Relaxed structures: Pnma LaInO3(110) on P63/mmc MoSe2(0001)

1 cell of LaInO3(110) on 6 of MoSe2(0001), with [001] along [1-100]; the film is strained by +0.2% and −2.1% in the plane and +0.9% along its normal. The learned potential PET-MAD placed the film on the substrate, for up to three pairs of terminations. DFT then relaxed up to 6 Å on each side of the interface, with the rest of the substrate held and the rest of the film rigid, and the same atoms of each slab alone.

The strained slab of Pnma LaInO3(110) alone (16 In, 16 La and 48 O atoms), relaxed in r2SCAN+rVV10:
80
Lattice="0 5.733 0 -9.9299 0 0 0 0 33.6" pbc="T T F"
La -1.972 0.874 7.124
O -9.774 5.715 7.178
O -1.771 3.134 7.335
O -4.17 1.585 7.684
In -8.444 0.723 8.444
In -3.582 3.481 8.395
O -2.469 5.345 9.009
La -0.442 3.803 9.257
O -5.25 4.283 9.278
O -7.093 1.742 9.533
O -0.09 1.497 9.671
O -8.261 4.788 9.695
La -4.904 0.794 9.754
O -2.804 2.531 10.134
In -6.768 3.602 10.621
In -1.786 0.781 10.797
O -0.759 4.76 11.419
O -3.568 0.112 11.745
La -8.537 0.671 11.729
O -5.377 2.473 11.866
O -6.447 5.306 11.986
O -8.229 2.976 12.141
La -3.282 3.554 12.232
O -1.131 1.873 12.508
In -5.056 0.755 13.147
In -0.09 3.62 13.148
O -8.964 5.373 13.82
La -6.87 3.7 14.106
O -1.884 4.274 14.14
O -3.646 1.883 14.325
O -4.763 4.76 14.404
La -1.529 0.848 14.618
O -6.544 1.4 14.578
O -9.381 2.511 14.905
In -8.319 0.755 15.575
In -3.352 3.621 15.577
O -7.256 4.731 16.246
La -5.18 0.66 16.533
O -0.165 0.111 16.573
O -1.943 2.486 16.751
O -3.063 5.359 16.828
O -4.822 2.968 17.014
La -9.764 3.543 17.047
O -7.677 1.871 17.332
In -1.653 0.755 18.005
In -6.617 3.62 18.006
O -5.561 5.373 18.678
La -3.467 3.7 18.964
O -8.411 4.274 18.998
O -0.243 1.883 19.183
O -1.36 4.76 19.262
O -3.14 1.4 19.436
La -8.056 0.848 19.476
O -5.978 2.511 19.764
In -4.916 0.755 20.433
In -9.879 3.621 20.435
O -3.868 4.731 21.055
La -1.732 0.682 21.342
O -6.715 0.116 21.43
O -8.49 2.448 21.599
O -9.564 5.341 21.716
O -1.444 2.979 21.832
La -6.392 3.543 21.862
O -4.245 1.885 22.168
In -3.227 3.651 22.784
In -8.17 0.735 22.958
O -2.207 5.409 23.431
La -0.107 3.654 23.82
O -4.95 4.387 23.847
O -6.676 1.924 23.881
O -7.85 4.606 24.049
O -9.697 1.409 24.297
La -4.564 0.955 24.351
O -2.547 2.494 24.585
In -6.476 3.603 25.127
In -1.429 0.603 25.183
O -0.838 4.437 25.898
O -3.234 0.232 26.242
O -5.105 2.858 26.351
La -2.985 3.719 26.511

The interface (16 In, 16 La, 24 Mo, 48 O and 48 Se atoms), relaxed in r2SCAN+rVV10:
152
Lattice="0 5.733 0 -9.9299 0 0 0 0 60.48" pbc="T T F"
Se -8.27 0.955 7.788
Se -4.96 0.955 7.788
Se -1.65 0.955 7.788
Se -9.925 3.822 7.788
Se -6.615 3.822 7.788
Se -3.305 3.822 7.788
Mo -9.927 1.91 9.443
Mo -6.617 1.91 9.443
Mo -3.307 1.91 9.443
Mo -8.272 4.777 9.443
Mo -4.962 4.777 9.443
Mo -1.652 4.777 9.443
Se -8.273 0.954 11.092
Se -4.963 0.954 11.092
Se -1.653 0.954 11.092
Se -9.928 3.821 11.092
Se -6.617 3.821 11.092
Se -3.308 3.821 11.092
Se -6.62 1.911 14.377
Se -3.31 1.911 14.377
Se 0 1.911 14.377
Se -8.275 4.777 14.377
Se -4.965 4.777 14.377
Se -1.655 4.777 14.377
Mo -8.275 0.956 16.036
Mo -4.965 0.956 16.036
Mo -1.655 0.956 16.036
Mo -6.62 3.822 16.036
Mo -3.31 3.822 16.036
Mo 0 3.822 16.036
Se -6.62 1.911 17.695
Se -3.31 1.911 17.695
Se 0 1.911 17.695
Se -8.275 4.777 17.695
Se -4.965 4.777 17.695
Se -1.655 4.777 17.695
Se -8.275 0.956 20.939
Se -4.965 0.956 20.939
Se -1.655 0.956 20.939
Se -6.62 3.822 20.939
Se -3.31 3.822 20.939
Se 0 3.822 20.939
Mo -6.62 1.911 22.599
Mo -3.31 1.911 22.599
Mo 0 1.911 22.599
Mo -8.275 4.777 22.599
Mo -4.965 4.777 22.599
Mo -1.655 4.777 22.599
Se -8.275 0.956 24.258
Se -4.965 0.956 24.258
Se -1.655 0.956 24.258
Se -6.62 3.822 24.258
Se -3.31 3.822 24.258
Se 0 3.822 24.258
Se -6.672 1.887 27.508
Se -3.354 1.892 27.519
Se -0.054 1.876 27.505
Se -8.327 4.747 27.497
Se -5.009 4.76 27.51
Se -1.706 4.751 27.507
Mo -8.334 0.916 29.159
Mo -5.015 0.936 29.164
Mo -1.698 0.919 29.17
Mo -6.674 3.807 29.161
Mo -3.354 3.809 29.176
Mo -0.05 3.789 29.157
Se -6.699 1.894 30.798
Se -3.342 1.894 30.822
Se -0.046 1.879 30.828
Se -8.336 4.744 30.822
Se -1.689 4.745 30.832
Se -5.019 4.753 30.817
O -5.207 3.176 33.374
O -7.246 0.07 33.635
La -5.11 0.951 33.579
O -3.034 5.369 33.699
In -6.744 3.93 34.465
In -1.838 0.974 34.571
O -0.48 2.396 34.942
La -8.512 0.907 35.478
O -3.596 1.696 35.5
O -6.522 2.12 35.746
La -3.345 3.989 35.717
O -5.405 5 35.758
O -8.3 4.303 35.864
O -1.168 5.438 36.13
In -0.165 3.67 36.789
In -5.059 0.996 36.928
O -9.038 1.984 37.574
O -1.97 3.085 37.744
La -6.935 3.703 37.849
O -3.66 5.535 38.062
O -4.843 2.65 38.209
O -6.588 0.276 38.274
La -1.548 0.798 38.332
O -9.416 4.858 38.575
In -8.347 0.894 39.285
In -3.383 3.762 39.283
O -7.291 2.647 39.956
La -5.197 0.974 40.243
O -0.211 1.548 40.277
O -3.09 2.034 40.54
O -1.973 4.89 40.461
O -4.87 4.407 40.714
La -9.786 3.854 40.754
O -7.708 5.518 41.042
In -1.679 0.895 41.713
In -6.646 3.762 41.712
O -5.583 2.005 42.383
O -8.422 3.118 42.71
La -3.507 3.667 42.67
O -0.27 5.492 42.888
O -1.389 2.633 42.964
O -3.149 0.241 43.15
La -8.091 0.817 43.183
O -6.004 4.878 43.469
In -4.944 0.894 44.143
In -9.909 3.762 44.142
O -3.888 2.647 44.814
La -1.794 0.974 45.101
O -6.737 1.548 45.135
O -8.5 4.89 45.32
O -9.617 2.034 45.398
La -6.383 3.854 45.613
O -1.467 4.407 45.572
O -4.304 5.518 45.9
In -8.206 0.895 46.571
In -3.243 3.762 46.57
O -2.16 1.987 47.266
La -0.124 3.654 47.494
O -5.008 3.126 47.565
O -6.739 5.507 47.635
O -7.937 2.659 47.835
La -4.647 0.823 48.035
O -9.619 0.213 48.092
O -2.548 4.843 48.28
In -6.503 3.857 48.937
In -1.489 0.805 49.049
O -0.494 2.602 49.692
O -3.275 1.434 49.986
La -8.274 1.168 50.096
O -6.175 2.116 50.127
O -5.036 4.966 50.115
La -3.023 3.765 50.403
O -7.901 4.635 50.392
O -1.117 5.302 50.89
In -9.685 3.877 51.227
In -4.806 1.054 51.419
O -8.528 2.523 52.115
O -4.285 2.949 52.205
La -6.397 3.813 52.282
O -6.132 0.233 52.689

The strained slab of Pnma LaInO3(110) alone (16 In, 16 La and 48 O atoms), relaxed in r2SCAN+rVV10:
80
Lattice="0 5.733 0 -9.9299 0 0 0 0 33.6" pbc="T T F"
O -5.484 3.084 7.029
La -5.206 0.94 7.38
O -7.313 0.071 7.499
O -3.098 5.371 7.593
In -6.811 3.916 8.297
In -1.918 0.985 8.469
O -0.549 2.4 8.822
La -8.566 0.9 9.326
O -3.698 1.749 9.307
O -6.576 2.113 9.603
La -3.365 4.016 9.623
O -5.448 4.981 9.583
O -8.343 4.298 9.726
O -1.204 5.447 10.01
In -0.197 3.666 10.655
In -5.11 0.99 10.761
O -9.073 1.977 11.436
O -1.998 3.074 11.611
La -6.965 3.692 11.695
O -3.69 5.52 11.883
O -6.613 0.263 12.131
O -4.87 2.636 12.062
La -1.574 0.793 12.204
O -9.449 4.852 12.438
In -8.376 0.888 13.14
In -3.411 3.756 13.138
O -7.319 2.64 13.811
La -5.226 0.967 14.098
O -0.239 1.542 14.132
O -2.002 4.884 14.316
O -3.119 2.027 14.395
La -9.815 3.848 14.609
O -4.899 4.4 14.569
O -7.736 5.511 14.897
In -1.708 0.888 15.568
In -6.675 3.755 15.567
O -5.612 1.998 16.237
La -3.535 3.66 16.525
O -8.451 3.111 16.564
O -0.298 5.486 16.742
O -1.418 2.626 16.819
O -3.178 0.235 17.005
La -8.12 0.81 17.038
O -6.033 4.871 17.324
In -4.972 0.888 17.998
In -0.008 3.756 17.997
O -3.916 2.64 18.669
La -1.823 0.967 18.956
O -6.766 1.542 18.99
O -8.528 4.884 19.174
O -9.645 2.027 19.253
O -1.496 4.4 19.427
La -6.412 3.848 19.467
O -4.333 5.511 19.755
In -8.234 0.888 20.426
In -3.272 3.755 20.425
O -2.189 1.98 21.121
La -0.152 3.647 21.349
O -5.036 3.119 21.42
O -6.768 5.501 21.49
O -7.966 2.652 21.69
O -9.648 0.206 21.947
La -4.676 0.816 21.889
O -2.577 4.836 22.134
In -6.531 3.85 22.792
In -1.518 0.798 22.904
O -0.523 2.595 23.547
O -3.304 1.427 23.841
La -8.303 1.161 23.951
O -6.204 2.109 23.982
O -5.064 4.959 23.97
O -7.93 4.628 24.247
La -3.052 3.758 24.258
O -1.145 5.295 24.745
In -9.714 3.87 25.082
In -4.835 1.047 25.274
O -8.557 2.516 25.97
O -4.313 2.942 26.06
La -6.426 3.807 26.136
O -6.161 0.226 26.544
